Relaxed surfaces of InGa4As5 (P21)

Miller indices refer to the conventional cell with roughly a = 7.0 Å, b = 6.7 Å, c = 10.7 Å, beta = 109.1°. A slab's termination, or an adsorbate's site, needn't be the most stable one. Unless it was free, the lattice is the bulk crystal's, which may come from another functional.

A (001) slab (20 As, 16 Ga and 4 In atoms), relaxed in r2SCAN+rVV10 with the first 17 atoms held:
40
Lattice="6.6595 0 0 0 6.9922 0 0 0 32.6638" pbc="T T F"
As 3.284 2.378 11.457
As 6.614 1.115 13.233
Ga 0.827 5.831 13.321
As 3.297 5.849 13.329
Ga 4.161 1.154 13.377
Ga 4.164 4.704 15.314
In 0.839 2.334 15.374
As 3.463 2.355 15.395
As 6.616 4.799 15.359
As 3.285 5.866 17.269
Ga 4.166 1.144 17.404
Ga 0.837 5.842 17.385
As 6.615 1.12 17.52
As 3.287 2.187 19.43
As 0.133 4.631 19.394
In 4.168 4.652 19.415
Ga 0.834 2.283 19.475
As 3.347 2.272 6.952
As 0.012 4.751 7.186
Ga 1.124 2.697 7.738
Ga 4.398 4.253 7.771
In 4.147 1.211 9.24
As 0.128 1.128 9.3
Ga 0.81 5.737 9.29
As 3.285 5.716 9.344
Ga 0.827 2.345 11.327
As 6.631 4.65 11.344
Ga 4.16 4.66 11.383
Ga 0.832 5.831 21.406
As 6.631 1.147 21.467
Ga 4.154 1.155 21.466
As 3.293 5.857 21.569
As 6.616 4.598 23.345
Ga 0.796 2.294 23.494
As 3.292 2.365 23.452
Ga 4.152 4.688 23.559
Ga 4.444 0.848 24.978
In 1.12 6.18 25.074
As 0.002 1.449 25.657
As 3.583 5.718 25.717

A (001) slab (20 As, 16 Ga and 4 In atoms), relaxed in r2SCAN+rVV10:
40
Lattice="6.6595 0 0 0 6.9922 0 0 0 32.7628" pbc="T T F"
As 6.635 4.731 6.929
As 3.308 2.272 7.095
Ga 1.041 2.748 7.731
Ga 4.415 4.309 7.735
Ga 4.112 1.265 9.186
In 0.796 5.802 9.202
As 6.581 1.289 9.307
As 3.433 5.882 9.317
As 3.257 2.372 11.203
Ga 0.804 2.348 11.345
Ga 4.134 4.651 11.347
As 6.592 4.633 11.417
As 0.104 1.136 13.345
In 4.139 1.164 13.347
As 3.259 5.691 13.375
Ga 0.805 5.778 13.39
Ga 0.806 2.341 15.356
As 6.601 4.638 15.386
Ga 4.132 4.653 15.412
As 3.257 2.378 15.492
As 6.587 1.115 17.271
Ga 4.136 1.152 17.407
Ga 0.802 5.832 17.351
As 3.271 5.847 17.377
In 0.81 2.329 19.416
As 3.434 2.357 19.418
Ga 4.135 4.707 19.373
As 6.589 4.795 19.388
As 3.262 5.852 21.346
Ga 4.134 1.145 21.418
Ga 0.804 5.835 21.416
As 6.587 1.121 21.56
As 0.103 4.604 23.446
As 3.251 2.204 23.456
Ga 0.782 2.228 23.577
In 4.126 4.683 23.561
Ga 4.371 0.745 25.032
Ga 1.085 6.177 25.028
As 6.638 1.221 25.668
As 3.305 5.755 25.833
